Relaxed structures from a DFT study of an adlayer of CH3O on Al-terminated Al3Ta(110)

They can include metastable forms and reference structures, such as a clean host or a free molecule. Learned potentials proposed many of the starting structures, and made any amorphous part.

A slab (Al66C6H18O6Ta18), relaxed in rev-vdW-DF2 with the first 48 atoms held:
114
Lattice="10.8783 0 0 -2.7196 12.8247 0 0 0 25" pbc="T T F"
Al 1.36 2.138 6
Al 4.079 2.138 6
Al 6.799 2.138 6
Al 9.518 2.138 6
Al -1.36 6.412 6
Al 1.36 6.412 6
Al 4.079 6.412 6
Al 6.799 6.412 6
Al -1.36 10.687 6
Al 1.36 10.687 6
Al 4.079 10.687 6
Al 6.799 10.687 6
Al 0 0 7.36
Ta 2.72 0 7.36
Al 5.439 0 7.36
Ta 8.159 0 7.36
Ta 0 4.275 7.36
Al 2.72 4.275 7.36
Ta 5.439 4.275 7.36
Al 8.159 4.275 7.36
Al 0 8.55 7.36
Ta 2.72 8.55 7.36
Al 5.439 8.55 7.36
Ta 8.159 8.55 7.36
Al 1.36 2.138 8.72
Al 4.079 2.138 8.72
Al 6.799 2.138 8.72
Al 9.518 2.138 8.72
Al -1.36 6.412 8.72
Al 1.36 6.412 8.72
Al 4.079 6.412 8.72
Al 6.799 6.412 8.72
Al -1.36 10.687 8.72
Al 1.36 10.687 8.72
Al 4.079 10.687 8.72
Al 6.799 10.687 8.72
Ta 0 0 10.079
Al 2.72 0 10.079
Ta 5.439 0 10.079
Al 8.159 0 10.079
Al 0 4.275 10.079
Ta 2.72 4.275 10.079
Al 5.439 4.275 10.079
Ta 8.159 4.275 10.079
Ta 0 8.55 10.079
Al 2.72 8.55 10.079
Ta 5.439 8.55 10.079
Al 8.159 8.55 10.079
Al 1.349 2.134 11.427
Al 4.078 2.14 11.425
Al 6.81 2.141 11.427
Al -1.359 10.687 11.406
Al 1.362 10.688 11.409
Al 4.076 10.693 11.408
Al 6.799 10.688 11.404
Al 9.518 2.133 11.47
Al 1.365 6.405 11.466
Al 4.079 6.412 11.468
Al 6.799 6.418 11.466
Al 9.516 6.412 11.464
Ta -0.003 4.268 12.72
Ta 5.437 4.289 12.744
Ta 2.723 0.003 12.813
Ta 2.719 8.544 12.762
Ta 8.161 8.558 12.762
Ta 5.439 12.806 12.763
Al 10.867 0.009 12.921
Al 2.716 4.243 12.913
Al 8.162 4.25 12.883
Al 0.005 8.578 12.912
Al 5.435 8.574 12.912
Al 5.454 0.021 13.027
Al -1.364 10.679 14.045
Al 1.383 10.682 14.042
Al 4.069 10.681 14.041
Al 6.8 10.686 14.038
Al 1.358 2.189 14.129
Al 4.101 2.166 14.073
Al 6.762 2.179 14.111
Al -1.35 6.391 14.25
Al 1.363 6.393 14.247
Al 9.534 2.187 14.3
Al 4.083 6.408 14.259
Al 6.789 6.39 14.27
O 0.104 1.857 15.522
O 8.048 2.369 15.499
O 2.719 6.058 15.499
O 8.167 6.137 15.506
O 0.008 6.738 15.496
O 5.433 6.751 15.517
H 3.188 4.144 16.205
H 0.591 8.615 16.21
H 5.991 8.64 16.222
H 10.354 0.018 16.315
H 1.233 0.342 16.413
C 0.234 0.798 16.496
C 2.709 5.079 16.549
C 0.012 7.733 16.532
C 5.427 7.75 16.549
H 9.039 4.607 16.623
H 7.923 0.651 16.695
H 7.255 4.731 16.744
C 8.191 5.306 16.677
H -1.022 8.041 16.748
C 7.881 1.751 16.782
H 1.669 4.866 16.84
H 4.389 8.042 16.77
H 6.902 2.039 17.197
H 3.268 5.473 17.412
H 0.472 7.307 17.437
H 0.102 1.218 17.505
H 8.674 2.098 17.461
H 5.896 7.333 17.454
H 8.298 5.947 17.567

A slab (Al66C6H18O6Ta18), relaxed in rev-vdW-DF2 with the first 48 atoms held:
114
Lattice="10.8783 0 0 -2.7196 12.8247 0 0 0 25" pbc="T T F"
Al 1.36 2.138 6
Al 4.079 2.138 6
Al 6.799 2.138 6
Al 9.518 2.138 6
Al -1.36 6.412 6
Al 1.36 6.412 6
Al 4.079 6.412 6
Al 6.799 6.412 6
Al -1.36 10.687 6
Al 1.36 10.687 6
Al 4.079 10.687 6
Al 6.799 10.687 6
Al 0 0 7.36
Ta 2.72 0 7.36
Al 5.439 0 7.36
Ta 8.159 0 7.36
Ta 0 4.275 7.36
Al 2.72 4.275 7.36
Ta 5.439 4.275 7.36
Al 8.159 4.275 7.36
Al 0 8.55 7.36
Ta 2.72 8.55 7.36
Al 5.439 8.55 7.36
Ta 8.159 8.55 7.36
Al 1.36 2.138 8.72
Al 4.079 2.138 8.72
Al 6.799 2.138 8.72
Al 9.518 2.138 8.72
Al -1.36 6.412 8.72
Al 1.36 6.412 8.72
Al 4.079 6.412 8.72
Al 6.799 6.412 8.72
Al -1.36 10.687 8.72
Al 1.36 10.687 8.72
Al 4.079 10.687 8.72
Al 6.799 10.687 8.72
Ta 0 0 10.079
Al 2.72 0 10.079
Ta 5.439 0 10.079
Al 8.159 0 10.079
Al 0 4.275 10.079
Ta 2.72 4.275 10.079
Al 5.439 4.275 10.079
Ta 8.159 4.275 10.079
Ta 0 8.55 10.079
Al 2.72 8.55 10.079
Ta 5.439 8.55 10.079
Al 8.159 8.55 10.079
Al 1.353 2.132 11.434
Al 4.085 2.13 11.433
Al -1.353 6.418 11.434
Al 6.793 6.42 11.433
Al -1.36 10.687 11.406
Al 1.358 10.684 11.411
Al 4.079 10.687 11.412
Al 6.801 10.691 11.41
Al 6.807 2.136 11.469
Al 9.509 2.138 11.468
Al 1.369 6.412 11.468
Al 4.071 6.414 11.469
Ta 0 4.275 12.71
Ta 5.439 4.275 12.712
Ta 2.716 0.003 12.796
Ta 8.16 0 12.774
Ta 2.718 8.55 12.774
Ta 8.163 8.547 12.796
Al 10.871 0.003 12.917
Al 0.007 8.547 12.917
Al 5.433 8.554 12.916
Al 2.726 12.82 12.916
Al 2.719 4.272 12.953
Al 8.159 4.278 12.953
Al -1.36 10.687 14.042
Al 1.368 10.674 14.047
Al 4.079 10.687 14.049
Al 6.791 10.7 14.047
Al 1.371 2.165 14.131
Al 4.07 2.168 14.131
Al 6.808 6.381 14.131
Al 9.508 6.385 14.131
Al 6.776 2.144 14.273
Al 9.539 2.146 14.274
Al 1.339 6.404 14.274
Al 4.102 6.405 14.273
O 0.097 1.919 15.511
O 5.341 1.9 15.508
O 8.158 2.456 15.524
O 2.72 6.093 15.525
O -0.097 6.63 15.512
O 5.538 6.651 15.507
H -0.499 8.576 16.184
H -2.187 12.806 16.19
H 4.64 0.079 16.271
H 6.232 8.477 16.263
H 7.349 4.183 16.383
H 3.537 4.372 16.389
C 5.566 7.646 16.549
C 0.125 0.936 16.564
C 5.313 0.907 16.552
C 8.153 3.451 16.567
H 9.123 3.973 16.586
H 1.76 4.569 16.58
C 2.726 5.098 16.567
C -0.125 7.611 16.566
H 6.327 0.508 16.708
H 4.55 8.039 16.711
H 9.98 0.773 16.935
H 0.893 7.747 16.96
H 0.761 1.307 17.383
H -0.79 7.256 17.369
H 4.952 1.375 17.481
H 7.98 2.954 17.535
H 2.888 5.596 17.536
H 5.934 7.181 17.477

A slab (Al66C6H18O6Ta18), relaxed in rev-vdW-DF2 with the first 48 atoms held:
114
Lattice="10.8783 0 0 -2.7196 12.8247 0 0 0 25" pbc="T T F"
Al 1.36 2.138 6
Al 4.079 2.138 6
Al 6.799 2.138 6
Al 9.518 2.138 6
Al -1.36 6.412 6
Al 1.36 6.412 6
Al 4.079 6.412 6
Al 6.799 6.412 6
Al -1.36 10.687 6
Al 1.36 10.687 6
Al 4.079 10.687 6
Al 6.799 10.687 6
Al 0 0 7.36
Ta 2.72 0 7.36
Al 5.439 0 7.36
Ta 8.159 0 7.36
Ta 0 4.275 7.36
Al 2.72 4.275 7.36
Ta 5.439 4.275 7.36
Al 8.159 4.275 7.36
Al 0 8.55 7.36
Ta 2.72 8.55 7.36
Al 5.439 8.55 7.36
Ta 8.159 8.55 7.36
Al 1.36 2.138 8.72
Al 4.079 2.138 8.72
Al 6.799 2.138 8.72
Al 9.518 2.138 8.72
Al -1.36 6.412 8.72
Al 1.36 6.412 8.72
Al 4.079 6.412 8.72
Al 6.799 6.412 8.72
Al -1.36 10.687 8.72
Al 1.36 10.687 8.72
Al 4.079 10.687 8.72
Al 6.799 10.687 8.72
Ta 0 0 10.079
Al 2.72 0 10.079
Ta 5.439 0 10.079
Al 8.159 0 10.079
Al 0 4.275 10.079
Ta 2.72 4.275 10.079
Al 5.439 4.275 10.079
Ta 8.159 4.275 10.079
Ta 0 8.55 10.079
Al 2.72 8.55 10.079
Ta 5.439 8.55 10.079
Al 8.159 8.55 10.079
Al -1.358 6.418 11.432
Al 1.36 6.419 11.431
Al 4.081 6.418 11.432
Al 6.799 6.419 11.431
Al -1.36 10.685 11.411
Al 1.361 10.685 11.41
Al 4.079 10.685 11.411
Al 6.8 10.685 11.41
Al 1.365 2.14 11.469
Al 4.074 2.141 11.468
Al 6.804 2.14 11.469
Al 9.513 2.141 11.468
Ta 0.001 4.278 12.714
Ta 5.44 4.278 12.714
Ta 2.72 8.531 12.814
Ta 8.159 8.531 12.814
Ta 0 12.818 12.768
Ta 5.44 12.818 12.768
Al 2.72 4.31 12.932
Al 8.159 4.311 12.932
Al 0 8.549 12.908
Al 5.439 8.549 12.908
Al 2.721 12.796 12.92
Al 8.16 12.796 12.92
Al 1.352 10.686 14.049
Al 6.792 10.686 14.049
Al -1.339 6.388 14.149
Al 1.34 6.392 14.145
Al 4.1 6.388 14.149
Al 6.779 6.392 14.145
Al -1.352 10.689 14.053
Al 4.087 10.689 14.053
Al 1.353 2.147 14.251
Al 4.079 2.148 14.253
Al 6.792 2.147 14.251
Al 9.518 2.148 14.253
O -0.002 1.83 15.507
O 5.437 1.83 15.507
O 2.717 2.494 15.496
O 8.155 2.495 15.495
O 0.001 6.634 15.504
O 5.44 6.635 15.504
H 2.232 12.746 16.216
H 7.644 12.757 16.226
H 2.068 4.333 16.252
H 7.484 4.321 16.262
H -0.913 8.271 16.435
H 0.877 8.317 16.39
H 4.527 8.273 16.432
H 6.318 8.316 16.391
C 2.717 3.486 16.535
C 8.156 3.488 16.534
C 0.001 7.661 16.519
C 5.44 7.661 16.519
C -0.002 0.851 16.559
C 5.439 0.851 16.559
H 3.743 3.852 16.694
H 9.177 3.875 16.674
H 1.036 0.608 16.831
H 6.477 0.629 16.848
H 4.887 1.252 17.423
H 10.348 1.264 17.433
H 2.334 3.033 17.463
H 7.799 3.028 17.469
H 0.038 7.183 17.51
H 5.474 7.184 17.51

A slab (Al66C6H18O6Ta18), relaxed in rev-vdW-DF2 with the first 48 atoms held:
114
Lattice="10.8783 0 0 -2.7196 12.8247 0 0 0 25" pbc="T T F"
Al 1.36 2.138 6
Al 4.079 2.138 6
Al 6.799 2.138 6
Al 9.518 2.138 6
Al -1.36 6.412 6
Al 1.36 6.412 6
Al 4.079 6.412 6
Al 6.799 6.412 6
Al -1.36 10.687 6
Al 1.36 10.687 6
Al 4.079 10.687 6
Al 6.799 10.687 6
Al 0 0 7.36
Ta 2.72 0 7.36
Al 5.439 0 7.36
Ta 8.159 0 7.36
Ta 0 4.275 7.36
Al 2.72 4.275 7.36
Ta 5.439 4.275 7.36
Al 8.159 4.275 7.36
Al 0 8.55 7.36
Ta 2.72 8.55 7.36
Al 5.439 8.55 7.36
Ta 8.159 8.55 7.36
Al 1.36 2.138 8.72
Al 4.079 2.138 8.72
Al 6.799 2.138 8.72
Al 9.518 2.138 8.72
Al -1.36 6.412 8.72
Al 1.36 6.412 8.72
Al 4.079 6.412 8.72
Al 6.799 6.412 8.72
Al -1.36 10.687 8.72
Al 1.36 10.687 8.72
Al 4.079 10.687 8.72
Al 6.799 10.687 8.72
Ta 0 0 10.079
Al 2.72 0 10.079
Ta 5.439 0 10.079
Al 8.159 0 10.079
Al 0 4.275 10.079
Ta 2.72 4.275 10.079
Al 5.439 4.275 10.079
Ta 8.159 4.275 10.079
Ta 0 8.55 10.079
Al 2.72 8.55 10.079
Ta 5.439 8.55 10.079
Al 8.159 8.55 10.079
Al -1.36 6.415 11.42
Al 1.362 6.416 11.419
Al 4.082 6.419 11.422
Al 6.795 6.418 11.422
Al -1.361 10.686 11.415
Al 1.361 10.687 11.416
Al 4.083 10.682 11.424
Al 6.795 10.68 11.423
Al 1.36 2.138 11.47
Al 4.074 2.142 11.466
Al 6.797 2.138 11.458
Al 9.524 2.133 11.462
Ta 5.438 4.274 12.712
Ta 5.44 12.815 12.707
Ta 2.717 0.009 12.755
Ta 0.003 4.267 12.758
Ta 2.717 8.556 12.81
Ta 8.162 8.558 12.808
Al 2.728 4.312 12.936
Al 8.15 4.316 12.933
Al 5.44 8.552 12.87
Al 2.725 12.796 12.921
Al 8.153 12.789 12.922
Al 0 8.55 13.01
Al -1.336 6.412 14.063
Al 1.335 6.41 14.062
Al 4.078 6.428 14.125
Al 6.805 6.429 14.125
Al -1.334 10.695 14.055
Al 1.336 10.694 14.055
Al 4.087 10.713 14.136
Al 6.791 10.712 14.135
Al 6.796 2.143 14.226
Al 9.526 2.125 14.233
Al 1.358 2.13 14.258
Al 4.072 2.151 14.255
O -0.007 1.765 15.497
O 5.444 1.827 15.498
O 8.164 2.421 15.487
O 2.709 2.461 15.52
O 5.442 6.615 15.468
O 5.439 10.519 15.475
H 2.705 4.46 16.144
H 2.432 12.67 16.113
H 8.195 4.406 16.154
H -1.977 12.814 16.303
H 9.862 0.269 16.541
C -0.026 0.751 16.515
C 5.46 0.822 16.526
C 2.664 3.439 16.566
C 8.201 3.377 16.556
H 5.443 4.843 16.587
H 4.546 8.987 16.582
H 6.335 8.991 16.586
C 5.439 9.63 16.612
C 5.447 5.937 16.732
H 6.479 0.737 16.933
H 9.122 3.229 17.14
H 1.723 3.326 17.126
H 7.322 3.232 17.202
H 3.52 3.29 17.241
H 4.758 1.111 17.323
H 4.554 6.231 17.306
H 6.347 6.226 17.297
H 0.184 1.216 17.492
H 5.435 10.233 17.533

A slab (Al66C8H24O8Ta18), relaxed in rev-vdW-DF2 with the first 48 atoms held:
124
Lattice="10.8783 0 0 -2.7196 12.8247 0 0 0 25" pbc="T T F"
Al 1.36 2.138 6
Al 4.079 2.138 6
Al 6.799 2.138 6
Al 9.518 2.138 6
Al -1.36 6.412 6
Al 1.36 6.412 6
Al 4.079 6.412 6
Al 6.799 6.412 6
Al -1.36 10.687 6
Al 1.36 10.687 6
Al 4.079 10.687 6
Al 6.799 10.687 6
Al 0 0 7.36
Ta 2.72 0 7.36
Al 5.439 0 7.36
Ta 8.159 0 7.36
Ta 0 4.275 7.36
Al 2.72 4.275 7.36
Ta 5.439 4.275 7.36
Al 8.159 4.275 7.36
Al 0 8.55 7.36
Ta 2.72 8.55 7.36
Al 5.439 8.55 7.36
Ta 8.159 8.55 7.36
Al 1.36 2.138 8.72
Al 4.079 2.138 8.72
Al 6.799 2.138 8.72
Al 9.518 2.138 8.72
Al -1.36 6.412 8.72
Al 1.36 6.412 8.72
Al 4.079 6.412 8.72
Al 6.799 6.412 8.72
Al -1.36 10.687 8.72
Al 1.36 10.687 8.72
Al 4.079 10.687 8.72
Al 6.799 10.687 8.72
Ta 0 0 10.079
Al 2.72 0 10.079
Ta 5.439 0 10.079
Al 8.159 0 10.079
Al 0 4.275 10.079
Ta 2.72 4.275 10.079
Al 5.439 4.275 10.079
Ta 8.159 4.275 10.079
Ta 0 8.55 10.079
Al 2.72 8.55 10.079
Ta 5.439 8.55 10.079
Al 8.159 8.55 10.079
Al -1.36 10.691 11.401
Al 1.36 10.691 11.401
Al 4.079 10.691 11.401
Al 6.799 10.691 11.401
Al 1.361 2.135 11.476
Al 4.077 2.134 11.475
Al 6.8 2.135 11.476
Al 9.516 2.134 11.474
Al -1.361 6.413 11.469
Al 1.361 6.415 11.467
Al 4.079 6.414 11.468
Al 6.8 6.414 11.467
Ta 0 4.271 12.727
Ta 5.439 4.271 12.727
Ta 2.721 8.561 12.752
Ta 8.16 8.56 12.753
Ta -0.001 12.819 12.763
Ta 5.438 12.818 12.763
Al 0 0.002 12.917
Al 5.439 0.002 12.917
Al 2.72 4.276 12.889
Al 8.159 4.272 12.89
Al 0 8.565 12.912
Al 5.439 8.565 12.912
Al -1.36 10.687 14.027
Al 1.36 10.687 14.025
Al 4.079 10.687 14.027
Al 6.799 10.686 14.025
Al -1.345 6.386 14.248
Al 4.096 6.387 14.25
Al 6.785 6.384 14.249
Al 1.34 2.201 14.278
Al 4.098 2.202 14.279
Al 6.778 2.195 14.278
Al 9.538 2.196 14.279
Al 1.344 6.385 14.25
O 0.002 1.72 15.536
O 5.436 1.72 15.536
O 2.719 2.495 15.535
O 8.158 2.482 15.536
O 2.72 6.221 15.499
O 8.159 6.207 15.499
O -0.001 6.752 15.508
O 5.441 6.753 15.508
H -1.81 12.785 16.207
H 1.808 12.786 16.207
H 3.593 12.769 16.207
H 7.284 12.769 16.207
C 0.012 0.57 16.401
C 5.425 0.57 16.401
H -0.91 8.4 16.411
H 0.884 8.42 16.399
H 4.573 8.438 16.383
H 6.365 8.383 16.427
C -0.005 7.778 16.514
C 5.447 7.779 16.514
C 8.16 5.488 16.736
H 1.823 4.91 16.839
H 3.619 4.911 16.84
H 7.262 4.855 16.798
H 9.058 4.857 16.798
C 2.72 5.54 16.758
C 2.718 2.238 16.939
C 8.158 2.191 16.933
H 8.158 1.103 17.11
H 2.719 1.155 17.142
H 7.261 2.627 17.398
H 9.054 2.627 17.398
H 1.821 2.685 17.393
H 3.615 2.685 17.393
H 0.009 0.902 17.451
H 5.428 0.902 17.451
H 0.007 7.306 17.51
H 5.407 7.307 17.509
H 8.159 6.208 17.571
H 2.72 6.285 17.571

A slab (Al66C8H24O8Ta18), relaxed in rev-vdW-DF2 with the first 48 atoms held:
124
Lattice="10.8783 0 0 -2.7196 12.8247 0 0 0 25" pbc="T T F"
Al 1.36 2.138 6
Al 4.079 2.138 6
Al 6.799 2.138 6
Al 9.518 2.138 6
Al -1.36 6.412 6
Al 1.36 6.412 6
Al 4.079 6.412 6
Al 6.799 6.412 6
Al -1.36 10.687 6
Al 1.36 10.687 6
Al 4.079 10.687 6
Al 6.799 10.687 6
Al 0 0 7.36
Ta 2.72 0 7.36
Al 5.439 0 7.36
Ta 8.159 0 7.36
Ta 0 4.275 7.36
Al 2.72 4.275 7.36
Ta 5.439 4.275 7.36
Al 8.159 4.275 7.36
Al 0 8.55 7.36
Ta 2.72 8.55 7.36
Al 5.439 8.55 7.36
Ta 8.159 8.55 7.36
Al 1.36 2.138 8.72
Al 4.079 2.138 8.72
Al 6.799 2.138 8.72
Al 9.518 2.138 8.72
Al -1.36 6.412 8.72
Al 1.36 6.412 8.72
Al 4.079 6.412 8.72
Al 6.799 6.412 8.72
Al -1.36 10.687 8.72
Al 1.36 10.687 8.72
Al 4.079 10.687 8.72
Al 6.799 10.687 8.72
Ta 0 0 10.079
Al 2.72 0 10.079
Ta 5.439 0 10.079
Al 8.159 0 10.079
Al 0 4.275 10.079
Ta 2.72 4.275 10.079
Al 5.439 4.275 10.079
Ta 8.159 4.275 10.079
Ta 0 8.55 10.079
Al 2.72 8.55 10.079
Ta 5.439 8.55 10.079
Al 8.159 8.55 10.079
Al -1.36 10.687 11.405
Al 1.36 10.689 11.402
Al 4.079 10.687 11.399
Al 6.799 10.685 11.402
Al 1.36 2.133 11.477
Al 4.078 2.132 11.475
Al 6.8 2.136 11.467
Al 9.517 2.135 11.465
Al -1.36 6.417 11.477
Al 1.362 6.414 11.465
Al 4.078 6.413 11.467
Al 6.8 6.418 11.475
Ta 0 4.275 12.725
Ta 5.439 4.275 12.724
Ta 2.721 8.558 12.752
Ta 8.16 8.558 12.767
Ta -0.001 12.816 12.767
Ta 5.438 12.816 12.752
Al 2.72 4.258 12.884
Al 8.159 4.293 12.884
Al 0 8.556 12.918
Al 5.439 8.555 12.917
Al 2.72 12.82 12.917
Al 8.158 12.818 12.918
Al -1.36 10.687 14.035
Al 1.362 10.686 14.028
Al 4.079 10.687 14.023
Al 6.797 10.688 14.028
Al 6.777 2.194 14.24
Al 9.54 2.195 14.241
Al 1.339 6.354 14.241
Al 4.102 6.356 14.24
Al 1.343 2.179 14.284
Al 4.095 2.18 14.285
Al -1.343 6.371 14.284
Al 6.783 6.369 14.285
O -0.022 1.761 15.524
O 5.461 1.762 15.524
O 8.158 2.377 15.484
O 2.719 2.496 15.538
O 8.16 6.053 15.538
O 2.721 6.173 15.485
O 0.023 6.788 15.524
O 5.418 6.787 15.524
H 6.579 0.188 16.311
H 9.736 0.19 16.315
H 1.142 8.361 16.313
H 4.3 8.36 16.314
H -0.629 8.619 16.3
H 6.07 8.62 16.297
H -2.091 12.754 16.297
H 2.089 12.755 16.298
C 5.603 0.678 16.458
C 10.714 0.678 16.459
C 0.166 7.871 16.459
C 5.276 7.871 16.459
C 8.158 3.092 16.725
C 2.722 5.458 16.725
H 7.259 3.723 16.79
H 9.055 3.726 16.788
H 1.823 4.827 16.791
H 3.619 4.823 16.787
C 2.718 2.125 16.916
C 8.16 6.424 16.917
H 2.718 1.027 17.03
H 8.16 7.522 17.032
H 1.823 2.536 17.405
H 3.615 2.535 17.405
H 7.264 6.013 17.405
H 9.056 6.013 17.405
H -0.097 1.073 17.485
H 5.539 1.072 17.485
H 0.102 7.475 17.486
H 5.343 7.477 17.486
H 8.16 2.369 17.557
H 2.726 6.18 17.558

A slab (Al66C8H24O8Ta18), relaxed in rev-vdW-DF2 with the first 48 atoms held:
124
Lattice="10.8783 0 0 -2.7196 12.8247 0 0 0 25" pbc="T T F"
Al 1.36 2.138 6
Al 4.079 2.138 6
Al 6.799 2.138 6
Al 9.518 2.138 6
Al -1.36 6.412 6
Al 1.36 6.412 6
Al 4.079 6.412 6
Al 6.799 6.412 6
Al -1.36 10.687 6
Al 1.36 10.687 6
Al 4.079 10.687 6
Al 6.799 10.687 6
Al 0 0 7.36
Ta 2.72 0 7.36
Al 5.439 0 7.36
Ta 8.159 0 7.36
Ta 0 4.275 7.36
Al 2.72 4.275 7.36
Ta 5.439 4.275 7.36
Al 8.159 4.275 7.36
Al 0 8.55 7.36
Ta 2.72 8.55 7.36
Al 5.439 8.55 7.36
Ta 8.159 8.55 7.36
Al 1.36 2.138 8.72
Al 4.079 2.138 8.72
Al 6.799 2.138 8.72
Al 9.518 2.138 8.72
Al -1.36 6.412 8.72
Al 1.36 6.412 8.72
Al 4.079 6.412 8.72
Al 6.799 6.412 8.72
Al -1.36 10.687 8.72
Al 1.36 10.687 8.72
Al 4.079 10.687 8.72
Al 6.799 10.687 8.72
Ta 0 0 10.079
Al 2.72 0 10.079
Ta 5.439 0 10.079
Al 8.159 0 10.079
Al 0 4.275 10.079
Ta 2.72 4.275 10.079
Al 5.439 4.275 10.079
Ta 8.159 4.275 10.079
Ta 0 8.55 10.079
Al 2.72 8.55 10.079
Ta 5.439 8.55 10.079
Al 8.159 8.55 10.079
Al 1.353 2.135 11.422
Al 4.087 2.132 11.425
Al -1.364 10.696 11.419
Al 1.357 10.691 11.415
Al 4.083 10.695 11.42
Al 6.806 10.7 11.421
Al 6.802 2.132 11.474
Al 9.509 2.137 11.466
Al -1.359 6.412 11.459
Al 1.365 6.408 11.469
Al 4.075 6.411 11.471
Al 6.797 6.416 11.46
Ta 0 4.269 12.713
Ta 5.438 4.271 12.716
Ta 8.162 8.546 12.705
Ta 2.722 0.017 12.786
Ta 8.159 0.002 12.763
Ta 2.717 8.551 12.768
Al 10.869 0.02 12.882
Al 2.72 4.266 12.923
Al 8.159 4.256 12.911
Al -0.015 8.582 12.946
Al 5.454 8.579 12.942
Al 2.731 12.821 12.919
Al 1.374 2.187 14.109
Al 4.076 2.175 14.106
Al -1.349 10.725 14.101
Al 1.373 10.694 14.051
Al 4.077 10.706 14.057
Al 6.789 10.722 14.101
Al -1.343 6.414 14.234
Al 1.367 6.402 14.243
Al 4.075 6.398 14.247
Al 6.779 6.403 14.237
Al 6.751 2.171 14.288
Al 9.559 2.165 14.299
O 8.159 10.85 15.446
O 5.3 1.847 15.521
O 0.148 1.923 15.523
O 8.152 2.383 15.549
O 2.717 6.03 15.499
O 8.159 6.232 15.495
O 0.019 6.693 15.514
O 5.422 6.704 15.517
H 0.06 8.689 16.147
H 5.435 8.709 16.123
H 4.209 0.246 16.303
H 3.455 4.232 16.266
H 5.984 0.048 16.352
H 1.249 0.377 16.394
C 5.162 0.773 16.473
C 2.714 5.012 16.511
H 8.171 9.027 16.48
H 10.362 0.264 16.615
C 0.332 0.961 16.581
H 1.714 4.555 16.575
C 0.081 7.666 16.565
C 5.363 7.693 16.552
H 7.257 4.76 16.659
H 9.053 4.75 16.654
C 8.158 5.39 16.657
C 8.165 10.114 16.676
C 8.133 2.095 16.948
H 8.133 1.005 17.121
H 1.02 7.532 17.124
H 4.403 7.602 17.084
H -0.776 7.529 17.241
H 6.194 7.534 17.257
H -1.817 10.385 17.258
H 7.267 10.373 17.26
H 7.229 2.529 17.4
H 9.02 2.534 17.428
H 5.179 1.189 17.492
H 0.422 1.496 17.54
H 2.976 5.467 17.48
H 8.164 6.022 17.562

A slab (Al66C8H24O8Ta18), relaxed in rev-vdW-DF2 with the first 48 atoms held:
124
Lattice="10.8783 0 0 -2.7196 12.8247 0 0 0 25" pbc="T T F"
Al 1.36 2.138 6
Al 4.079 2.138 6
Al 6.799 2.138 6
Al 9.518 2.138 6
Al -1.36 6.412 6
Al 1.36 6.412 6
Al 4.079 6.412 6
Al 6.799 6.412 6
Al -1.36 10.687 6
Al 1.36 10.687 6
Al 4.079 10.687 6
Al 6.799 10.687 6
Al 0 0 7.36
Ta 2.72 0 7.36
Al 5.439 0 7.36
Ta 8.159 0 7.36
Ta 0 4.275 7.36
Al 2.72 4.275 7.36
Ta 5.439 4.275 7.36
Al 8.159 4.275 7.36
Al 0 8.55 7.36
Ta 2.72 8.55 7.36
Al 5.439 8.55 7.36
Ta 8.159 8.55 7.36
Al 1.36 2.138 8.72
Al 4.079 2.138 8.72
Al 6.799 2.138 8.72
Al 9.518 2.138 8.72
Al -1.36 6.412 8.72
Al 1.36 6.412 8.72
Al 4.079 6.412 8.72
Al 6.799 6.412 8.72
Al -1.36 10.687 8.72
Al 1.36 10.687 8.72
Al 4.079 10.687 8.72
Al 6.799 10.687 8.72
Ta 0 0 10.079
Al 2.72 0 10.079
Ta 5.439 0 10.079
Al 8.159 0 10.079
Al 0 4.275 10.079
Ta 2.72 4.275 10.079
Al 5.439 4.275 10.079
Ta 8.159 4.275 10.079
Ta 0 8.55 10.079
Al 2.72 8.55 10.079
Ta 5.439 8.55 10.079
Al 8.159 8.55 10.079
Al 1.351 2.132 11.428
Al 4.084 2.136 11.421
Al -1.356 10.692 11.414
Al 1.365 10.696 11.421
Al 4.072 10.7 11.422
Al 6.797 10.697 11.418
Al 6.806 2.135 11.467
Al 9.515 2.13 11.471
Al 1.36 6.41 11.462
Al 4.08 6.412 11.464
Al 6.803 6.414 11.466
Al 9.514 6.412 11.469
Ta -0.003 4.271 12.716
Ta 5.441 4.271 12.714
Ta 2.718 8.54 12.715
Ta 2.718 0.016 12.786
Ta 8.156 0.001 12.761
Ta 8.163 8.559 12.755
Al 5.448 0.018 12.883
Al 2.719 4.271 12.925
Al 8.157 4.251 12.913
Al 0.013 8.581 12.945
Al 5.427 8.583 12.938
Al 8.148 12.823 12.917
Al 1.364 2.181 14.11
Al 4.063 2.183 14.106
Al -1.373 10.694 14.052
Al 1.35 10.723 14.104
Al 4.089 10.719 14.102
Al 6.802 10.708 14.055
Al -1.351 6.398 14.241
Al 1.357 6.413 14.239
Al 4.082 6.418 14.238
Al 6.791 6.402 14.24
Al 6.756 2.16 14.299
Al 9.566 2.172 14.289
O 2.721 10.866 15.447
O 0.14 1.845 15.521
O 5.287 1.923 15.522
O 2.719 6.088 15.495
O 8.158 6.18 15.502
O -0.001 6.703 15.513
O 5.441 6.713 15.511
O 8.163 2.365 15.551
H 0.075 8.702 16.13
H 5.364 8.718 16.105
H 10.346 0.037 16.344
H 1.242 0.25 16.299
H 3.45 4.292 16.277
H 4.179 0.383 16.393
C 0.284 0.768 16.469
C 2.721 5.083 16.523
C 5.47 7.708 16.541
H 2.711 9.082 16.545
H 5.942 0.27 16.629
C 5.094 0.967 16.584
H 1.717 4.639 16.609
H 7.257 4.693 16.645
C -0.023 7.687 16.555
H 9.054 4.705 16.663
C 8.152 5.334 16.658
C 2.719 10.174 16.702
C 8.184 2.056 16.945
H 8.184 0.963 17.101
H -0.979 7.623 17.095
H 6.432 7.654 17.072
H 0.811 7.498 17.249
H 4.644 7.526 17.246
H 1.826 10.465 17.278
H 3.62 10.452 17.273
H 7.297 2.488 17.432
H 9.087 2.484 17.403
H 0.262 1.18 17.49
H 4.996 1.508 17.539
H 3.004 5.55 17.481
H 8.139 5.96 17.566
